Relaxed surfaces of Rb2Ra2TeMn3O12 (P-3m1)

Miller indices refer to the conventional cell with roughly a = 6.0 Å, c = 10.0 Å. A slab's termination, or an adsorbate's site, needn't be the most stable one. Unless it was free, the lattice is the bulk crystal's, which may come from another functional.

A (01-11) slab (18 Mn, 72 O, 12 Ra, 12 Rb and 6 Te atoms, net moment 0.4 μB), relaxed in r2SCAN+U with the first 54 atoms held:
120
Lattice="11.6225 0 0 3.0505 11.5095 0 0 0 29.6634" pbc="T T F"
O 7.484 1.095 12.32
O 9.009 6.85 12.32
Rb 8.134 4.002 12.541
Rb 9.66 9.757 12.541
O 1.41 0.927 12.642
O 2.291 4.249 12.642
O 2.936 6.681 12.642
O 3.816 10.003 12.642
Mn 11.333 0.075 12.724
Mn 12.858 5.83 12.724
O 10.278 1.657 12.805
O 11.159 4.979 12.805
O 11.803 7.411 12.805
O 12.684 10.733 12.805
Rb 4.435 1.903 12.906
Rb 5.96 7.658 12.906
O 5.085 4.81 13.127
O 6.61 10.565 13.127
Mn 3.291 5.285 13.822
Mn 4.816 11.04 13.822
O 1.646 5.721 14.578
O 3.172 11.476 14.578
Ra 0.924 2.833 14.899
O 6.611 3.089 14.943
O 7.263 5.549 14.944
Ra 2.449 8.588 14.899
O 8.136 8.844 14.943
O 8.788 11.304 14.944
Te 5.522 4.694 15.014
Te 7.047 10.449 15.014
O 2.908 0.544 15.085
Ra 8.595 0.8 15.129
O 3.781 3.839 15.085
O 4.433 6.299 15.085
Ra 10.12 6.555 15.129
O 5.306 9.594 15.085
O 9.398 3.667 15.45
O 10.923 9.422 15.45
Mn 7.753 4.103 16.206
Mn 9.278 9.858 16.206
O 5.959 4.578 16.901
O 7.484 10.333 16.901
Rb 5.084 1.731 17.122
Rb 6.609 7.485 17.122
O 10.863 1.977 17.223
O 11.508 4.41 17.223
O 12.388 7.732 17.223
O 13.033 10.164 17.223
Mn 9.808 3.558 17.305
Mn 11.333 9.313 17.305
O 8.108 2.707 17.386
O 8.753 5.14 17.386
O 9.634 8.462 17.386
O 10.278 10.894 17.386
O 3.693 1.047 7.935
O 1.936 3.622 7.989
O 2.927 7.417 7.99
O 5.735 8.799 7.974
Rb 8.47 10.032 7.952
Rb 10.132 0.381 8.148
O 4.883 3.404 8.167
Rb 7.519 4.22 8.228
O 5.578 6.172 8.187
Mn 2.379 2.124 8.442
O 6.673 1.271 8.501
O 8.153 7.123 8.518
Mn 4.054 8.493 8.456
O 1.039 1.26 8.887
O 3.32 9.916 8.878
Mn 4.9 1.98 9.07
Mn 6.308 7.383 9.11
Ra 3.684 5.182 9.815
O 3.237 2.323 9.99
O 4.673 7.91 10.019
O 8.807 2.007 10.332
Te 7.014 1.133 10.389
O 9.677 5.403 10.361
Te 8.579 7.051 10.393
O 10.358 7.853 10.405
Ra 5.643 10.821 10.404
O 11.24 11.071 10.37
O 5.327 0.261 10.46
O 6.014 2.761 10.494
O 6.889 6.141 10.513
O 7.524 8.642 10.484
Ra 11.594 3.128 10.719
Ra 13.107 8.8 10.722
O 10.905 0.192 10.906
O 12.466 5.93 10.885
Mn 9.256 0.626 11.619
Mn 10.78 6.382 11.601
Rb 2.84 5.403 17.497
Rb 4.51 11.136 17.619
O 3.681 8.247 18.147
O 2.398 2.506 18.168
Mn 11.855 3.015 18.501
Mn 13.357 8.784 18.514
Ra 9.467 0.611 19.248
O 10.061 3.49 19.168
O 11.66 9.225 19.156
Ra 10.979 6.281 19.251
Ra 7.062 4.286 19.518
Ra 8.722 10.012 19.487
O 0.592 1.569 19.766
O 1.213 4.118 19.779
O 2.017 7.349 19.795
O 2.678 9.877 19.782
O 3.976 0.635 19.945
O 6.101 9.031 19.873
O 8.163 7.107 20.048
O 6.718 1.214 20.107
Te 2.312 2.508 20.055
O 5.403 6.55 20.062
Te 3.761 8.218 20.071
O 4.69 3.134 20.239
Mn 6.659 7.591 20.674
Mn 5.189 1.574 20.772
Rb 5.965 10.761 22.245
O 5.014 1.233 22.35
O 6.634 7.91 22.261

A (01-12) slab (12 Mn, 48 O, 8 Ra, 8 Rb and 4 Te atoms), relaxed in r2SCAN+U with the first 31 atoms held:
80
Lattice="5.9542 0 0 0 14.3511 0 0 0 30.1579" pbc="T T F"
Ra 0 0.485 12.275
O 1.258 5.314 13.273
O 4.696 5.314 13.273
O 1.705 12.523 13.251
O 4.249 12.523 13.251
Mn 0 3.938 13.651
Te 2.977 11.113 13.651
O 1.258 2.561 14.028
O 4.696 2.561 14.028
O 1.705 9.703 14.051
O 4.249 9.703 14.051
Ra 0 7.39 15.026
Rb 2.977 0.112 15.132
O 0 0.293 15.304
O 2.977 7.452 15.343
Mn 0 2.273 15.37
O 0 4.127 15.544
Mn 2.977 9.306 15.517
O 2.977 11.287 15.583
Rb 0 11.467 15.755
Ra 2.977 4.19 15.861
O 1.272 1.876 16.836
O 4.682 1.876 16.836
O 1.719 9.018 16.859
O 4.235 9.018 16.859
Te 0 0.466 17.236
Mn 2.977 7.642 17.236
O 1.719 6.265 17.614
O 4.235 6.265 17.614
O 1.272 13.408 17.636
O 4.682 13.408 17.636
O 0 9.009 6.701
O 2.977 3.525 7.791
Rb 2.977 6.42 7.977
Mn 0 9.511 8.226
O 2.977 0.083 8.259
Mn 2.977 1.957 8.437
O 0 11.157 8.46
Rb 0 3.578 8.735
Ra 2.977 11.623 8.714
O 1.284 8.748 9.189
O 4.67 8.748 9.189
O 1.748 1.735 9.736
O 4.206 1.735 9.736
Te 0 7.062 9.684
Mn 2.977 0.292 10.094
O 1.323 5.711 10.428
O 4.631 5.711 10.428
O 1.736 13.267 10.509
O 4.218 13.267 10.509
Rb 0 10.645 11.542
O 0 7.538 11.556
Ra 2.977 3.563 11.673
O 2.977 10.952 11.711
O 0 3.68 11.793
Mn 0 5.535 11.841
Mn 2.977 12.976 11.837
O 2.977 0.475 12.026
Rb 2.977 7.693 12.076
Rb 0 3.921 18.618
Ra 2.977 11.089 18.737
O 2.977 3.884 18.805
O 0 11.182 18.86
Mn 2.977 5.961 18.977
Rb 2.977 0.854 19.089
O 2.977 7.789 19.141
Mn 0 13.022 19.146
O 0 0.691 19.17
Ra 0 7.813 19.54
O 1.735 5.473 20.404
O 4.22 5.473 20.404
O 1.214 12.767 20.465
O 4.74 12.767 20.465
Te 2.977 3.979 20.699
Mn 0 11.094 20.66
O 1.314 10.124 20.885
O 4.64 10.124 20.885
O 1.636 2.824 21.249
O 4.318 2.824 21.249
Ra 0 0.85 21.716

A (12-32) slab (18 Mn, 72 O, 12 Ra, 12 Rb and 6 Te atoms), relaxed in r2SCAN+U with the first 50 atoms held:
120
Lattice="11.6225 0 0 -5.5217 14.5228 0 0 0 28.4479" pbc="T T F"
O 1.706 1.534 12.077
O -1.089 8.821 12.074
Ra 4.598 9.051 12.197
Rb 7.485 1.736 12.251
Mn 2.231 6.384 12.446
Mn -0.705 13.719 12.371
Rb -0.438 3.844 12.567
Ra -3.073 11.052 12.62
O 5.341 4.046 12.74
O 2.614 11.281 12.743
O 2.587 4.687 13.125
O -0.215 11.948 13.114
O -2.35 13.894 13.227
Mn 4.286 5.521 13.316
O 0.437 6.616 13.255
Te 1.525 12.782 13.316
O 8.135 4.425 13.377
O 5.401 11.67 13.406
O 5.986 6.354 13.507
O 3.266 13.616 13.519
O 3.231 6.995 13.893
O 0.436 14.282 13.89
Ra -5.499 14.512 14.013
Rb -2.612 7.197 14.066
Mn 6.342 4.657 14.187
Mn 3.756 11.845 14.261
Ra 3.974 1.99 14.435
Rb 1.087 9.305 14.382
O 9.661 2.22 14.558
O 6.866 9.507 14.555
O 6.832 2.886 14.929
O 4.112 10.148 14.94
O 4.697 4.832 15.042
Te 8.572 3.72 15.132
Mn 5.811 10.981 15.132
O 1.962 12.077 15.071
O 0.825 2.608 15.221
O -1.962 9.886 15.193
O -1.309 4.554 15.334
O -4.111 11.815 15.323
O 7.483 5.221 15.705
O 4.756 12.456 15.708
Ra 1.548 5.45 15.828
Rb -1.087 12.658 15.881
Mn -3.756 10.118 16.002
Mn -0.819 2.783 16.076
Rb 8.134 0.243 16.197
Ra 5.499 7.451 16.251
O 2.291 0.445 16.371
O -0.436 7.681 16.374
O 5.307 11.315 7.723
O 5.573 8.59 8.749
Rb -0.906 5.322 8.765
Mn 5.006 10.236 8.903
Ra -4.039 12.809 8.903
O 11.278 0.32 9.134
Rb 2.686 7.623 9.077
O 8.354 7.557 9.149
O 8.339 0.924 9.491
Mn 7.288 9.063 9.535
Te 9.863 1.948 9.58
O 3.512 10.243 9.636
O -0.339 8.031 9.744
O 2.335 0.735 9.786
O 0.38 2.728 9.873
O -2.684 9.957 9.885
O 6.226 10.578 10.141
O 9.079 3.586 10.193
Rb 0.338 10.921 10.352
Mn 0.62 1.015 10.534
Mn -2.281 8.276 10.537
Rb 3.889 13.099 10.604
Ra 2.997 3.307 10.682
O 1.127 5.851 10.901
Ra 7.378 5.558 11
O -1.763 13.056 10.972
O 10.477 1.304 11.323
O -1.696 6.477 11.273
O -4.505 13.755 11.328
Mn 2.723 0.049 11.509
Te 0.01 7.36 11.496
O 7.767 8.318 11.485
O 3.877 6.217 11.569
O 1.113 13.458 11.58
O 1.778 8.164 11.727
O 4.415 0.915 11.754
O 11.189 1.068 16.694
O 8.349 8.346 16.733
Mn 1.227 1.906 16.938
O 8.98 3.04 16.871
O 6.22 10.314 16.854
O 5.151 0.831 16.97
Te -1.547 9.186 16.971
O 2.954 2.76 17.143
O 2.446 8.022 17.053
O 0.235 9.972 17.125
O 0.239 3.422 17.487
O -2.627 10.706 17.494
Ra 2.621 11.043 17.56
Mn 3.337 1.054 17.833
Mn 0.674 8.234 17.922
Ra -4.333 12.954 17.86
Rb 6.278 3.416 17.956
Rb 9.4 5.801 18.089
O 0.937 13.032 18.129
O 3.785 5.877 18.23
O -1.711 13.813 18.542
O 1.174 6.531 18.577
Te 5.615 0.067 18.669
O 1.688 1.21 18.66
O 6.438 6.234 18.707
Mn 2.763 7.423 18.742
O -1.051 8.446 18.679
O 1.8 8.897 19.241
O 7.074 0.917 19.328
O 4.404 1.59 19.283
Mn 5.003 6.177 19.507
Ra 2.405 3.712 19.581
O 4.232 7.706 19.848
O 4.756 4.913 20.513

A (01-13) slab (24 Mn, 96 O, 16 Ra, 16 Rb and 8 Te atoms, net moment 0.7 μB), relaxed in r2SCAN+U with the first 58 atoms held:
160
Lattice="11.9069 0 0 2.9744 18.4095 0 0 0 27.1027" pbc="T T F"
O 2.975 10.847 11.845
O 8.928 10.847 11.845
Mn 2.975 8.994 12.036
Mn 8.928 8.994 12.036
O 1.271 1.949 12.09
O 4.68 1.949 12.09
O 7.225 1.949 12.09
O 10.633 1.949 12.09
Ra 5.951 10.97 12.144
Ra 11.905 10.97 12.144
Rb 5.951 6.828 12.223
Rb 11.905 6.828 12.223
O 4.692 15.901 12.182
O 7.209 15.901 12.182
O 10.646 15.901 12.182
O 13.162 15.901 12.182
O 2.975 7.039 12.357
O 8.928 7.039 12.357
Mn 5.951 14.624 12.821
Mn 11.904 14.624 12.821
O 5.952 3.8 13.285
O 11.905 3.8 13.285
Rb 2.975 4.011 13.418
Rb 8.929 4.011 13.418
O 4.692 13.348 13.459
O 7.209 13.348 13.459
O 10.646 13.348 13.459
O 13.162 13.348 13.459
Ra 5.95 18.279 13.497
Ra 11.903 18.279 13.497
Mn 5.952 1.845 13.605
Mn 11.906 1.845 13.605
O 1.702 8.891 13.551
O 4.247 8.891 13.551
O 7.656 8.891 13.551
O 10.2 8.891 13.551
O 2.973 18.402 13.796
O 8.927 18.402 13.796
Te 2.975 7.586 14.219
Te 8.928 7.586 14.219
O 5.95 15.179 14.641
O 11.904 15.179 14.641
Mn 5.951 13.327 14.832
Mn 11.904 13.327 14.832
O 1.702 6.281 14.886
O 4.247 6.281 14.886
O 7.656 6.281 14.886
O 10.2 6.281 14.886
Ra 2.974 15.303 14.94
Ra 8.927 15.303 14.94
O 1.257 1.824 14.978
O 4.694 1.824 14.978
O 7.21 1.824 14.978
O 10.647 1.824 14.978
Rb 2.974 11.161 15.019
Rb 8.927 11.161 15.019
O 5.951 11.372 15.152
O 11.904 11.372 15.152
O 5.313 11.174 6.827
O 11.174 11.197 6.776
Mn 4.007 11.176 7.738
Mn 9.89 11.182 7.714
O 12.121 3.922 8.042
O 6.003 3.85 8.111
O 8.995 9.743 8.22
O 3.069 9.758 8.22
O 7.229 0.213 8.344
O 1.275 0.313 8.443
O 5.977 6.658 8.422
O 11.955 6.697 8.467
Te 11.493 17.328 8.457
Te 5.483 17.385 8.454
Rb 8.601 2.649 8.938
Rb 2.766 2.744 8.948
Mn 5.924 5.144 9.103
Mn 11.914 5.155 9.083
Ra 8.877 6.946 9.108
Ra 2.928 6.962 9.11
O 4.62 15.919 9.331
O 10.592 15.861 9.299
O 3.941 11.811 9.406
O 9.838 11.819 9.384
O 7.288 15.557 9.443
O 13.279 15.642 9.476
Mn 3.093 10.27 10.024
Mn 9.033 10.265 10.019
O 10.505 4.95 10.07
O 4.558 5.01 10.165
O 7.245 5.027 10.245
O 6.183 17.739 10.217
O 1.284 5.043 10.277
O 12.022 17.76 10.263
O 1.788 9.079 10.59
O 7.734 9.073 10.597
O 10.212 9.067 10.648
O 4.266 9.068 10.654
Mn 6.015 15.826 10.728
Mn 12.011 15.805 10.688
Rb 2.912 17.864 10.859
Rb 8.977 17.869 10.875
Ra 2.991 14.013 11.021
O 5.944 13.992 11.031
Ra 9.031 13.975 11.103
O 11.911 13.962 11.053
Te 5.943 3.212 11.397
Te 11.899 3.208 11.393
Mn 5.75 0.378 15.619
Mn 11.705 0.378 15.619
O 7.357 17.695 15.777
O 13.314 17.695 15.783
O 2.984 8.234 16.017
O 8.938 8.233 16.017
Rb 5.993 8.62 15.975
Rb 11.944 8.617 15.977
Ra 6.027 4.486 16.181
Ra 11.98 4.485 16.18
O 7.244 13.254 16.248
O 4.158 17.611 16.227
O 10.108 17.611 16.228
O 4.716 13.268 16.284
O 10.668 13.263 16.289
O 13.195 13.251 16.252
Mn 3.237 6.336 16.571
Mn 9.19 6.335 16.571
O 3.303 4.477 16.885
O 9.256 4.476 16.884
Ra 2.937 1.449 17.235
Ra 8.892 1.447 17.233
Te 5.997 11.921 17.153
Te 11.949 11.919 17.153
O 5.69 0.745 17.529
O 11.648 0.747 17.529
O 7.385 10.708 17.542
O 13.338 10.707 17.542
O 10.518 6.75 17.568
O 4.566 6.751 17.567
O 4.599 10.732 17.569
O 10.553 10.729 17.57
Rb 6.101 15.58 17.623
Rb 12.055 15.584 17.618
O 1.938 6.325 17.929
O 7.891 6.323 17.929
Mn 3.514 17.622 17.89
Mn 9.466 17.622 17.891
O 2.84 16.134 18.098
O 8.792 16.134 18.098
O 1.388 3.561 18.413
O 7.342 3.56 18.413
Mn 8.502 4.749 18.524
Mn 2.548 4.751 18.524
Ra 3.081 9.013 18.572
Ra 9.029 9.012 18.572
O 6.016 12.892 18.73
O 11.969 12.89 18.731
Rb 3.033 13.216 18.654
Rb 8.98 13.216 18.656
O 4.835 17.879 18.818
O 10.787 17.88 18.818
O 3.457 4.664 19.814
O 9.411 4.662 19.814

A (01-12) slab (24 Mn, 96 O, 16 Ra, 16 Rb and 8 Te atoms, net moment 3.9 μB), relaxed in r2SCAN+U:
160
Lattice="11.9084 0 0 0 14.3511 0 0 0 30.2633" pbc="T T F"
Te 11.893 13.641 7.246
O 2.709 8.943 7.398
Mn 2.82 7.329 7.494
O 1.334 12.52 7.921
O 10.617 12.464 7.966
O 1.62 6.402 8.35
O 4.148 6.632 8.361
O 4.498 12.854 8.409
O 7.297 5.808 8.456
O 10.066 5.556 8.593
O 7.126 12.611 8.731
O 0.006 0.195 8.88
Rb 11.84 3.249 9.128
Rb 6.182 3.103 9.403
O 2.969 3.387 9.391
Mn 8.65 5.803 9.382
Mn 5.74 13.024 9.441
Mn 2.967 5.595 9.478
Mn 0.062 12.344 9.508
Ra 8.861 10.426 9.6
O 0.091 10.551 9.569
Ra 3.222 10.624 9.577
O 9.143 2.851 9.659
O 6.158 10.11 9.784
O 5.895 0.223 9.948
Rb 2.84 0.373 9.924
O 8.79 7.371 10.091
Rb 8.942 0.072 10.151
Ra 11.58 7.049 10.417
Ra 6.023 7.407 10.427
O 4.251 5.135 10.835
O 1.315 12.294 10.849
O 7.932 4.936 10.92
O 1.735 5.146 10.876
O 5.076 12.282 10.886
O 10.761 12.286 10.862
Te 2.989 3.657 11.267
O 10.586 4.715 11.332
Te 9.181 3.486 11.391
Mn 0.068 10.902 11.435
O 7.626 11.864 11.447
Mn 6.194 10.788 11.452
O 1.714 2.282 11.748
O 4.278 2.285 11.736
O 10.682 9.597 11.834
O 1.296 9.552 11.89
O 7.753 2.141 11.964
O 4.641 9.508 11.976
O 10.287 1.981 12.092
O 7.209 9.338 12.118
Ra 6.012 14.21 12.909
O 2.982 0.059 13.1
Rb 8.842 6.815 13.097
O 11.862 7.329 13.145
Ra 11.897 14.192 13.148
Mn 2.999 1.917 13.222
O 3.007 3.922 13.192
Rb 2.917 6.861 13.177
Mn 11.903 9.301 13.217
O 5.845 7.149 13.27
Mn 5.852 9.227 13.334
O 0.033 11.182 13.312
Mn 8.943 1.791 13.425
O 8.98 3.731 13.394
O 8.933 14.24 13.384
O 5.916 11.046 13.486
Rb 5.989 3.936 13.552
Rb 0.041 3.913 13.653
Ra 8.834 11.134 13.823
Ra 3.017 11.051 13.979
O 1.737 1.674 14.572
O 4.256 1.654 14.574
O 10.592 8.91 14.646
O 1.213 8.885 14.698
O 7.657 1.526 14.825
O 4.575 8.75 14.824
O 7.135 8.75 14.83
O 10.19 1.529 14.86
Mn 2.984 0.284 15.011
Te 11.825 7.467 15.087
Te 5.871 7.351 15.176
Mn 8.938 0.182 15.253
O 1.181 6.067 15.433
O 10.529 6.067 15.439
O 1.703 13.291 15.439
O 4.236 13.289 15.404
O 4.638 5.907 15.617
O 7.167 5.932 15.565
O 7.691 13.144 15.691
O 10.21 13.164 15.69
Ra 8.971 3.766 16.284
Ra 2.879 3.683 16.441
Rb 5.995 10.905 16.61
Rb 0.035 10.882 16.711
O 11.87 3.772 16.778
Mn 2.989 13.026 16.838
O 2.979 0.577 16.879
Mn 11.806 5.591 16.929
O 3.026 11.086 16.87
O 5.987 3.636 16.952
Mn 5.949 5.517 17.046
O 11.799 7.669 16.993
Mn 8.953 12.901 17.041
Ra 5.943 0.625 17.115
O 5.908 7.489 17.118
Rb 8.872 7.956 17.086
O 8.961 10.895 17.071
O 8.936 0.407 17.164
Rb 2.888 8.003 17.166
Ra 0.057 0.607 17.354
O 1.254 5.479 18.145
O 4.333 12.836 18.172
O 10.595 5.309 18.288
O 1.799 12.677 18.299
O 4.727 5.221 18.429
O 7.25 5.266 18.373
O 7.668 12.535 18.515
O 10.232 12.533 18.527
O 1.671 2.953 18.816
Mn 6.022 3.915 18.828
Mn 0.24 4.029 18.811
O 4.632 10.102 18.931
Te 3.227 11.332 18.873
Te 8.943 11.16 18.996
O 1.978 9.882 19.344
O 4.807 2.532 19.401
O 7.269 2.523 19.415
O 11.03 2.536 19.377
O 7.689 9.672 19.387
O 10.206 9.683 19.428
Ra 0.069 7.41 19.837
Ra 5.626 7.768 19.846
Rb 2.988 0.394 20.112
O 2.836 7.446 20.172
Rb 8.794 0.094 20.339
O 11.849 0.243 20.315
O 0.203 4.708 20.479
O 3.189 11.966 20.604
Ra 9.176 4.193 20.686
O 6.045 4.266 20.694
Ra 2.907 4.391 20.663
Mn 11.694 1.794 20.823
Mn 6.016 2.473 20.756
Mn 8.921 9.222 20.785
Mn 2.696 9.015 20.881
O 8.923 11.43 20.872
Rb 0.228 11.714 20.861
Rb 5.885 11.568 21.135
O 5.96 0.271 21.383
O 1.172 2.207 21.532
O 4.112 9.261 21.67
O 1.343 9.009 21.807
O 10.453 1.963 21.854
O 10.102 8.185 21.902
O 7.574 8.416 21.913
O 7.288 2.298 22.343
O 4.662 2.353 22.298
Mn 8.774 7.488 22.769
O 8.663 5.875 22.865
Te 5.939 1.177 23.018

A (03-32) slab (24 Mn, 96 O, 16 Ra, 16 Rb and 8 Te atoms), relaxed in r2SCAN+U with the first 81 atoms held:
160
Lattice="5.9542 0 0 0 31.6701 0 0 0 31.1529" pbc="T T F"
Mn 2.977 21.455 12.204
Ra 2.977 31.085 12.524
Rb 0 15.111 12.572
O 1.272 1.919 12.702
O 4.682 1.919 12.702
O 1.719 17.794 12.697
O 4.235 17.794 12.697
O 2.977 15.194 12.807
O 0 30.997 12.835
Te 0 3.357 12.984
Mn 2.977 19.192 12.984
O 0 7.388 13.133
O 2.977 23.191 13.161
O 1.272 4.795 13.265
O 4.682 4.795 13.265
O 1.719 20.59 13.271
O 4.235 20.59 13.271
Ra 2.977 7.3 13.443
Rb 0 23.274 13.396
Mn 0 0.901 13.829
Mn 2.977 16.929 13.763
Ra 0 10.531 14.149
Rb 2.977 26.227 14.196
O 1.705 13.036 14.327
O 4.249 13.036 14.327
O 1.258 28.911 14.322
O 4.696 28.911 14.322
O 0 26.31 14.432
O 2.977 10.443 14.46
Te 2.977 14.474 14.608
Mn 0 30.309 14.608
O 0 2.637 14.785
O 2.977 18.504 14.757
O 1.258 0.037 14.895
O 4.696 0.037 14.895
O 1.705 15.912 14.89
O 4.249 15.912 14.89
Rb 2.977 2.72 15.021
Ra 0 18.416 15.068
Mn 0 28.046 15.388
Mn 2.977 12.018 15.454
Rb 0 5.673 15.821
Ra 2.977 21.647 15.774
O 1.719 8.357 15.946
O 4.235 8.357 15.946
O 1.272 24.152 15.952
O 4.682 24.152 15.952
O 2.977 5.757 16.056
O 0 21.559 16.084
Mn 2.977 9.755 16.233
Te 0 25.59 16.233
O 2.977 13.753 16.41
O 0 29.62 16.382
O 1.719 11.153 16.52
O 4.235 11.153 16.52
O 1.272 27.028 16.515
O 4.682 27.028 16.515
Rb 0 13.836 16.645
Ra 2.977 29.533 16.693
Mn 2.977 7.492 17.013
Mn 0 23.134 17.079
Ra 0 1.093 17.398
Rb 2.977 16.79 17.446
O 1.705 3.598 17.577
O 4.249 3.598 17.577
O 1.258 19.473 17.571
O 4.696 19.473 17.571
O 2.977 1.006 17.709
O 0 16.873 17.681
Te 2.977 5.036 17.858
Mn 0 20.871 17.858
O 2.977 9.066 18.007
O 0 24.869 18.035
O 1.705 6.474 18.14
O 4.249 6.474 18.14
O 1.258 22.269 18.145
O 4.696 22.269 18.145
Ra 0 8.979 18.318
Rb 2.977 24.952 18.27
Mn 0 18.608 18.638
Mn 2.977 2.58 18.704
O 2.977 31.547 7.563
Rb 0 24.961 9.087
Mn 2.977 31.211 9.11
O 0 10.909 9.208
O 1.721 27.302 9.548
O 4.233 27.302 9.548
O 2.977 24.684 9.568
O 1.749 30.078 9.737
O 4.205 30.078 9.737
Mn 2.977 28.652 9.789
Rb 0 0.91 10.122
O 2.977 0.869 10.135
Mn 2.977 26.369 10.51
Rb 2.977 4.105 10.763
Mn 0 10.611 10.764
O 1.255 6.717 11.146
O 4.699 6.717 11.146
O 1.696 22.463 11.09
O 4.258 22.463 11.09
O 0 4.053 11.18
Ra 0 19.926 11.22
O 2.977 19.902 11.225
Te 2.977 23.899 11.339
Mn 0 8.051 11.428
O 1.226 9.49 11.417
O 4.728 9.49 11.417
O 2.977 28.093 11.513
O 1.704 25.356 11.639
O 4.25 25.356 11.639
O 0 11.963 11.757
Rb 2.977 11.991 11.768
Ra 0 27.85 11.799
Mn 0 5.777 12.094
Ra 2.977 12.114 19.044
Rb 0 27.856 19.12
O 1.291 14.754 19.219
O 4.663 14.754 19.219
O 1.72 30.574 19.181
O 4.235 30.574 19.181
O 0 12.136 19.292
O 2.977 27.878 19.383
Mn 2.977 0.286 19.504
Te 0 16.141 19.526
O 0 20.213 19.625
O 2.977 4.335 19.659
O 1.272 17.649 19.743
O 4.682 17.649 19.743
Ra 2.977 19.799 19.667
O 1.719 1.728 19.786
O 4.235 1.728 19.786
Rb 0 4.664 19.78
Mn 2.977 29.622 20.333
Mn 0 13.652 20.358
Ra 0 23.934 20.486
O 1.262 9.979 20.745
O 4.693 9.979 20.745
Rb 2.977 7.279 20.768
O 1.615 25.791 20.77
O 4.339 25.791 20.77
O 0 7.281 20.986
Mn 0 11.35 21.08
Te 2.977 27.064 21.151
O 1.284 12.767 21.33
O 4.671 12.767 21.33
O 0 15.478 21.306
Ra 0 30.928 21.262
O 2.977 31.274 21.257
O 1.69 28.756 21.351
O 4.264 28.756 21.351
Rb 2.977 15.096 21.64
Mn 0 9.027 21.917
Ra 2.977 3.346 22.082
O 1.365 5.22 22.389
O 4.589 5.22 22.389
Te 0 6.482 22.771
O 0 10.662 22.815
O 1.286 8.181 22.945
O 4.668 8.181 22.945
Ra 2.977 10.39 22.874

A (01-13) slab (24 Mn, 96 O, 16 Ra, 16 Rb and 8 Te atoms), relaxed in r2SCAN+U with the first 62 atoms held:
160
Lattice="11.9069 0 0 2.9744 18.4095 0 0 0 27.1027" pbc="T T F"
Ra 2.975 12.049 11.477
Ra 8.928 12.049 11.477
O 4.233 16.98 11.515
O 7.67 16.98 11.515
O 10.186 16.98 11.515
O 13.623 16.98 11.515
Rb 2.975 7.907 11.556
Rb 8.929 7.907 11.556
O 5.952 8.118 11.689
O 11.905 8.118 11.689
Mn 2.974 15.704 12.154
Mn 8.928 15.704 12.154
O 2.976 4.88 12.618
O 8.929 4.88 12.618
Ra 5.953 0.948 12.83
Ra 11.906 0.948 12.83
Rb 5.953 5.09 12.751
Rb 11.906 5.09 12.751
O 4.233 14.427 12.792
O 7.67 14.427 12.792
O 10.186 14.427 12.792
O 13.623 14.427 12.792
Mn 2.976 2.924 12.938
Mn 8.93 2.924 12.938
O 4.68 9.97 12.884
O 7.224 9.97 12.884
O 10.633 9.97 12.884
O 13.178 9.97 12.884
O 2.976 1.072 13.129
O 8.93 1.072 13.129
Te 5.952 8.665 13.551
Te 11.905 8.665 13.551
O 2.974 16.258 13.974
O 8.928 16.258 13.974
O 1.271 7.361 14.219
O 4.68 7.36 14.218
O 7.224 7.361 14.219
O 10.633 7.36 14.218
Mn 2.974 14.406 14.164
Mn 8.928 14.406 14.164
O 1.718 2.903 14.311
O 4.234 2.903 14.311
O 7.671 2.903 14.311
O 10.188 2.903 14.311
Ra 5.951 16.382 14.272
Ra 11.904 16.382 14.272
Rb 5.951 12.24 14.351
Rb 11.905 12.24 14.351
O 2.975 12.451 14.485
O 8.928 12.451 14.485
Mn 2.976 1.627 14.949
Mn 8.93 1.627 14.949
O 5.952 9.212 15.413
O 11.905 9.212 15.413
Rb 2.975 9.423 15.547
Rb 8.929 9.423 15.547
O 1.718 0.35 15.587
O 4.234 0.35 15.588
O 7.671 0.35 15.587
O 10.188 0.35 15.588
Ra 2.976 5.281 15.626
Ra 8.929 5.281 15.626
O 7.249 6.194 7.294
O 2.849 4.611 7.436
Te 2.979 17.865 7.423
O 3.095 7.441 7.594
O 11.93 1.24 7.695
Rb 11.743 4.021 7.774
O 5.54 11.121 7.895
O 12.352 11.267 7.925
O 9.931 6.598 8.135
Mn 8.511 5.738 8.24
Mn 2.853 5.966 8.336
Ra 12.254 8.384 8.27
O 8.834 4.049 8.382
Ra 5.614 8.135 8.488
O 4.248 17.297 8.744
Rb 6.005 3.427 8.847
O 13.613 17.318 8.75
O 7.599 16.97 8.992
O 10.277 16.981 8.993
O 7.422 12.716 9.052
O 10.419 12.778 9.098
O 1.412 6.066 9.235
Mn 6.358 11.477 9.237
Mn 11.498 11.559 9.267
O 4.042 5.742 9.674
O 7.892 5.832 9.92
O 10.709 10.105 9.924
Mn 8.94 17.242 9.9
O 7.165 10.065 9.953
O 5.949 0.522 10.068
Rb 3.102 0.554 10.145
Rb 8.816 0.653 10.126
Mn 2.973 16.89 10.124
O 4.49 9.82 10.194
O 13.355 9.797 10.169
Ra 6.258 14.947 10.242
Ra 11.623 14.994 10.287
O 2.971 15.127 10.311
O 8.93 15.046 10.454
Te 2.824 4.277 10.729
Te 9.208 4.38 10.724
O 5.761 11.928 10.92
O 12.109 11.932 10.942
O 7.792 3.152 11.18
O 4.22 3.072 11.324
Mn 5.804 10.033 11.307
Mn 12.052 10.019 11.294
O 1.647 2.872 11.594
O 10.287 2.853 11.579
O 7.594 14.437 15.543
O 13.604 14.408 15.57
O 4.24 14.319 15.738
Mn 6.149 7.343 15.832
Mn 12.088 7.333 15.825
O 10.106 14.255 15.881
O 6.133 5.405 16.159
O 12.085 5.407 16.21
Te 3.037 12.964 16.382
Te 8.778 12.951 16.364
O 8.901 2.319 16.654
O 4.47 11.599 16.682
O 2.949 2.177 16.776
Ra 6.131 2.362 16.791
Ra 11.577 2.398 16.819
O 7.572 7.491 16.848
O 10.259 11.615 16.818
O 1.575 7.501 16.867
Rb 9.033 16.736 16.938
Rb 2.842 16.781 16.887
Mn 2.998 0.421 16.979
O 11.889 16.862 17.081
Mn 8.901 0.141 17.215
O 4.909 7.263 17.291
O 10.821 7.314 17.261
Mn 5.524 5.716 17.826
O 4.369 4.545 17.942
Mn 11.484 5.804 17.875
O 10.318 4.652 18.048
O 7.576 0.433 18.125
O 10.266 0.406 18.109
Rb 11.978 14.267 18.117
O 4.379 0.29 18.322
O 4.894 18.072 18.36
Mn 4.401 11.257 18.451
O 3.176 10.153 18.624
Mn 10.28 11.452 18.592
Ra 12.744 8.895 18.904
O 4.004 12.812 18.893
O 9.452 12.888 18.914
O 9.564 9.994 18.986
O 5.916 10.792 18.988
O 11.88 11.498 18.999
O 6.543 5.798 19.092
Ra 7.273 8.529 19.097
O 12.41 6.022 19.186
Rb 6.744 13.46 19.612
O 6.756 16.227 19.608
Te 6.267 17.96 19.705
